Crystal record: CaAu2GeS4 (I222)

CaAu2GeS4 was modelled from CaAg2GeS4 (I222; itself a constructed crystal) by replacing Ag by Au.

r2SCAN: meta-GGA DFT (our DFT code), gave the structure
G0W0@HSE06: many-body GW (VASP), at the r2SCAN geometry
PBEsol: plane-wave DFT (our DFT code), relaxed for itself

Computing times, on virtual CPUs of a shared AMD EPYC server
Method | k-points | One run
r2SCAN (our DFT code) | 7×7×7 | 2.1 min on 1 CPU
r2SCAN (VASP) | 7×7×7 | not given
PBEsol (our DFT code) | 7×7×7 | 72 s on 1 CPU
LAK (VASP) | 7×7×7 | not given
TASK (VASP) | 7×7×7 | not given
DD-r2SCANH (our DFT code) | 4×4×4 | 70 s on 2 CPUs
HSE06 (our DFT code) | 7×7×7 | 59 s on 8 CPUs
G0W0@HSE06 (VASP) | 2×2×2 | not given
evGW0@r2SCAN (VASP) | 2×2×2 | not given
One run is the wall time to compute the 8-atom cell from scratch, at fixed geometry with those k-points, plus any analysis of its bands, orbitals and charges, which differs between methods. One run of DD-r2SCANH (our DFT code) leaves out the run for its permittivity.

The cell's proportions changed by 30% as it relaxed. A machine-learned potential finds that this structure, once disturbed, distorts and gains at least 14 meV per atom. The G0W0@HSE06 gap is rough, as its basis and k-mesh aren't fully converged. The formation energy's elemental references include the S8 molecule.

Orthorhombic, I222 (No. 23), with a = 6.310 Å, b = 6.980 Å, c = 8.742 Å
S 8k (0.197, 0.193, 0.351)
Ca 2b (1/2, 0, 0)
Ge 2c (0, 0, 1/2)
Au 4g (0, 0.285, 0)

Property | Method and value
Band gap (eV) | r2SCAN gives 1.48, G0W0@HSE06 gives 2.48, PBEsol gives 0.85
Formation energy (eV/atom) | r2SCAN gives −0.784, PBEsol gives −0.665
Volume per atom (Å³) | r2SCAN gives 24.06, PBEsol gives 22.73
Harmonic-mean electron mass (m_e) | r2SCAN gives 0.328, PBEsol gives 0.300
Harmonic-mean hole mass (m_e) | r2SCAN gives 0.59, PBEsol gives 0.51

In r2SCAN the gap is indirect; the valence edge is mainly Au d, Au s and S p. The self-consistent evGW0@r2SCAN in the program VASP gives a band gap of 2.45 eV. The machine-learned potential PET-OMat-S disagrees on the volume per atom, giving 25.88 Å³.

At 0 K, r2SCAN finds no imaginary vibration at the zone centre, though PBEsol finds almost no stiffness against one strain.